Relaxed structures from a DFT study of N on S's site in free-standing monolayer WS2 (2H) under 2% biaxial compression

They can include metastable forms and reference structures, such as a clean host or a free molecule. Learned potentials proposed many of the starting structures, and made any amorphous part.

A slab (NS71W36, charge +1), relaxed in rev-vdW-DF2:
108
Lattice="18.6587 0 0 -9.3293 16.1589 0 0 0 19" pbc="T T F"
S 0 1.796 7.783
S 3.132 1.793 7.971
S 6.235 1.792 8.003
S 9.33 1.798 8.013
S 12.425 1.793 8.005
S 15.527 1.793 7.971
S -1.564 4.509 7.97
S 1.563 4.508 7.972
S 4.67 4.492 8.003
S 7.777 4.491 8.016
S 10.881 4.491 8.016
S 13.987 4.493 8.003
S -3.115 7.195 8.005
S -0.001 7.207 7.987
S 3.114 7.196 8.003
S 6.223 7.183 8.016
S 9.329 7.182 8.021
S 12.436 7.183 8.016
S -4.666 9.873 8.013
S -1.556 9.883 8.007
S 1.556 9.883 8.007
S 4.666 9.874 8.013
S 7.775 9.871 8.015
S 10.883 9.871 8.016
S -6.209 12.556 8.003
S -3.103 12.563 8.006
S 0 12.568 8.008
S 3.103 12.563 8.007
S 6.21 12.557 8.003
S 9.329 12.561 8.002
S -7.761 15.242 7.97
S -4.643 15.249 7.986
S 4.642 15.249 7.987
S 7.761 15.244 7.972
S -1.547 15.258 8.006
S 1.547 15.258 8.007
W 0.002 0.063 9.516
W -1.504 2.664 9.515
W 1.499 2.659 9.517
W 9.329 0 9.61
W 4.668 2.685 9.587
W 7.775 2.694 9.611
W 10.884 2.694 9.612
W 13.995 2.686 9.588
W -3.104 5.389 9.588
W 0 5.397 9.566
W 3.103 5.393 9.588
W 6.216 5.384 9.611
W 9.33 5.386 9.618
W 12.442 5.385 9.612
W -4.665 8.08 9.612
W -1.554 8.084 9.6
W 1.553 8.083 9.599
W 4.665 8.079 9.611
W 7.774 8.08 9.618
W 10.885 8.079 9.618
W -6.22 10.772 9.611
W -3.11 10.772 9.609
W 0 10.774 9.608
W 3.11 10.772 9.609
W 6.22 10.772 9.611
W 9.329 10.777 9.61
W -7.767 13.467 9.587
W -4.66 13.465 9.599
W -1.554 13.465 9.607
W 1.553 13.465 9.608
W 4.66 13.465 9.599
W 7.766 13.469 9.587
W -6.211 16.154 9.564
W -3.107 16.155 9.599
W 3.106 16.156 9.6
W 6.21 16.153 9.566
N -0.001 1.796 10.473
S 3.067 1.791 11.143
S 15.594 1.79 11.145
S -1.529 4.452 11.145
S 1.529 4.453 11.143
S -7.792 15.3 11.143
S 7.792 15.302 11.143
S 6.212 1.79 11.199
S 9.329 1.794 11.211
S 12.448 1.791 11.199
S 4.647 4.478 11.191
S 7.77 4.487 11.213
S 10.889 4.486 11.214
S 14.01 4.479 11.192
S -3.101 7.176 11.199
S -0.001 7.175 11.19
S 3.101 7.178 11.199
S 6.215 7.179 11.213
S 9.329 7.182 11.217
S 12.443 7.179 11.214
S -4.664 9.875 11.211
S -1.554 9.874 11.206
S 1.553 9.873 11.206
S 4.664 9.875 11.211
S 7.775 9.88 11.213
S 10.883 9.88 11.213
S -6.219 12.578 11.199
S -3.111 12.57 11.205
S 0 12.568 11.208
S 3.11 12.57 11.206
S 6.219 12.578 11.199
S 9.329 12.588 11.191
S -4.671 15.264 11.189
S -1.557 15.261 11.205
S 1.556 15.261 11.206
S 4.669 15.264 11.19

A slab (NS71W36, net moment 1 μB), relaxed in rev-vdW-DF2:
108
Lattice="18.6587 0 0 -9.3293 16.1589 0 0 0 19" pbc="T T F"
S 0 1.795 7.786
S 3.126 1.796 7.958
S 6.228 1.795 7.999
S 9.329 1.798 8.011
S 12.431 1.795 7.999
S 15.532 1.796 7.958
S -1.564 4.503 7.958
S 1.564 4.503 7.958
S 4.672 4.493 7.996
S 7.777 4.49 8.014
S 10.882 4.49 8.014
S 13.987 4.493 7.996
S -3.114 7.189 7.999
S 0 7.199 7.982
S 3.114 7.189 7.999
S 6.222 7.183 8.014
S 9.329 7.182 8.02
S 12.436 7.183 8.014
S -4.667 9.874 8.011
S -1.556 9.88 8.005
S 1.556 9.88 8.005
S 4.666 9.874 8.011
S 7.775 9.872 8.014
S 10.884 9.872 8.014
S -6.215 12.561 7.999
S -3.106 12.564 8.005
S 0 12.568 8.007
S 3.106 12.564 8.005
S 6.215 12.561 7.999
S 9.329 12.56 7.996
S -7.767 15.247 7.958
S 7.767 15.247 7.958
S -4.65 15.252 7.982
S -1.55 15.26 8.005
S 1.55 15.26 8.005
S 4.65 15.252 7.982
W 0 0.067 9.506
W -1.497 2.66 9.506
W 1.497 2.66 9.506
W 3.109 0 9.557
W 6.217 -0.001 9.595
W 9.329 0 9.606
W 12.441 -0.001 9.595
W 15.549 0 9.557
W 4.658 2.689 9.582
W 7.771 2.692 9.608
W 10.887 2.692 9.608
W 14.001 2.689 9.582
W -3.103 5.382 9.582
W 0 5.386 9.557
W 3.103 5.382 9.582
W 6.216 5.384 9.607
W 9.329 5.385 9.616
W 12.443 5.384 9.607
W -4.662 8.077 9.608
W -1.553 8.078 9.595
W 1.553 8.078 9.595
W 4.662 8.077 9.608
W 7.774 8.08 9.616
W 10.885 8.08 9.616
W -6.22 10.776 9.608
W -3.11 10.772 9.606
W 0 10.772 9.604
W 3.11 10.772 9.606
W 6.22 10.775 9.608
W 9.329 10.777 9.607
W -7.775 13.474 9.582
W -4.665 13.468 9.595
W -1.555 13.466 9.604
W 1.555 13.466 9.604
W 4.665 13.468 9.594
W 7.775 13.474 9.582
N 0 1.796 10.513
S 3.052 1.795 11.143
S 15.607 1.795 11.143
S -1.526 4.438 11.143
S 1.526 4.438 11.143
S -7.803 15.312 11.143
S 7.803 15.311 11.143
S 6.202 1.793 11.194
S 9.329 1.795 11.206
S 12.457 1.793 11.194
S 4.645 4.477 11.188
S 7.768 4.485 11.209
S 10.891 4.485 11.209
S 14.013 4.477 11.188
S -3.099 7.167 11.194
S 0 7.162 11.182
S 3.099 7.167 11.194
S 6.214 7.178 11.209
S 9.329 7.182 11.214
S 12.445 7.178 11.209
S -4.664 9.875 11.206
S -1.554 9.869 11.2
S 1.554 9.869 11.2
S 4.664 9.875 11.206
S 7.775 9.882 11.209
S 10.884 9.882 11.209
S -6.226 12.585 11.194
S -3.114 12.572 11.2
S 0 12.568 11.203
S 3.114 12.572 11.2
S 6.226 12.585 11.194
S 9.329 12.591 11.188
S -4.682 15.271 11.182
S -1.561 15.263 11.2
S 1.561 15.263 11.2
S 4.682 15.271 11.182

A slab (NS71W36, charge -1), relaxed in rev-vdW-DF2:
108
Lattice="18.6587 0 0 -9.3293 16.1589 0 0 0 19" pbc="T T F"
S 0.001 1.795 7.781
S 3.119 1.802 7.956
S 6.223 1.796 8.002
S 9.329 1.797 8.017
S 12.435 1.796 8.001
S 15.54 1.801 7.955
S -1.564 4.494 7.955
S 1.565 4.493 7.956
S 4.674 4.494 7.998
S 7.777 4.489 8.019
S 10.881 4.489 8.019
S 13.985 4.494 7.997
S -3.113 7.185 8.001
S 0 7.191 7.986
S 3.113 7.185 8.002
S 6.222 7.184 8.019
S 9.329 7.182 8.026
S 12.437 7.184 8.019
S -4.666 9.874 8.017
S -1.556 9.878 8.011
S 1.556 9.878 8.011
S 4.666 9.874 8.017
S 7.774 9.872 8.019
S 10.885 9.872 8.019
S -6.218 12.564 8.001
S -3.108 12.566 8.011
S 0 12.568 8.014
S 3.108 12.566 8.011
S 6.218 12.564 8.001
S 9.33 12.557 7.997
S -7.776 15.25 7.957
S -4.657 15.256 7.987
S -1.552 15.26 8.011
S 1.552 15.26 8.01
S 4.657 15.256 7.986
S 7.776 15.25 7.956
W 0 0.086 9.505
W -1.482 2.651 9.503
W 1.481 2.651 9.506
W 3.1 0.006 9.557
W 6.213 0.001 9.599
W 9.329 0 9.611
W 12.446 0.001 9.598
W 15.559 0.006 9.557
W 4.654 2.694 9.584
W 7.769 2.69 9.612
W 10.89 2.691 9.612
W 14.006 2.694 9.583
W -3.105 5.376 9.583
W 0 5.375 9.557
W 3.105 5.376 9.584
W 6.216 5.385 9.611
W 9.329 5.384 9.621
W 12.442 5.384 9.61
W -4.66 8.076 9.612
W -1.553 8.073 9.598
W 1.552 8.073 9.599
W 4.66 8.076 9.613
W 7.773 8.08 9.621
W 10.886 8.08 9.621
W -6.22 10.779 9.612
W -3.11 10.773 9.611
W 0 10.771 9.61
W 3.11 10.773 9.611
W 6.22 10.779 9.612
W 9.329 10.776 9.611
W -7.781 13.475 9.584
W -4.669 13.471 9.599
W -1.556 13.466 9.61
W 1.556 13.467 9.61
W 4.669 13.471 9.598
W 7.781 13.475 9.584
N -0.001 1.796 10.571
S 3.037 1.804 11.148
S 15.622 1.803 11.147
S -1.526 4.422 11.147
S 1.525 4.421 11.148
S -7.818 15.321 11.147
S 7.818 15.32 11.147
S 6.194 1.795 11.198
S 9.33 1.795 11.209
S 12.465 1.795 11.197
S 4.645 4.477 11.191
S 7.768 4.484 11.213
S 10.892 4.484 11.213
S 14.014 4.477 11.189
S 0 7.15 11.183
S -3.097 7.159 11.198
S 3.097 7.159 11.198
S 6.212 7.178 11.214
S 9.329 7.182 11.219
S 12.447 7.177 11.213
S -4.664 9.875 11.209
S -1.554 9.865 11.204
S 1.554 9.865 11.204
S 4.664 9.876 11.209
S 7.774 9.883 11.213
S 10.884 9.883 11.213
S -6.232 12.591 11.198
S -3.118 12.574 11.204
S 0 12.568 11.208
S 3.118 12.574 11.204
S 6.232 12.591 11.198
S 9.329 12.591 11.19
S -4.693 15.277 11.183
S -1.564 15.265 11.204
S 1.564 15.265 11.204
S 4.693 15.277 11.182
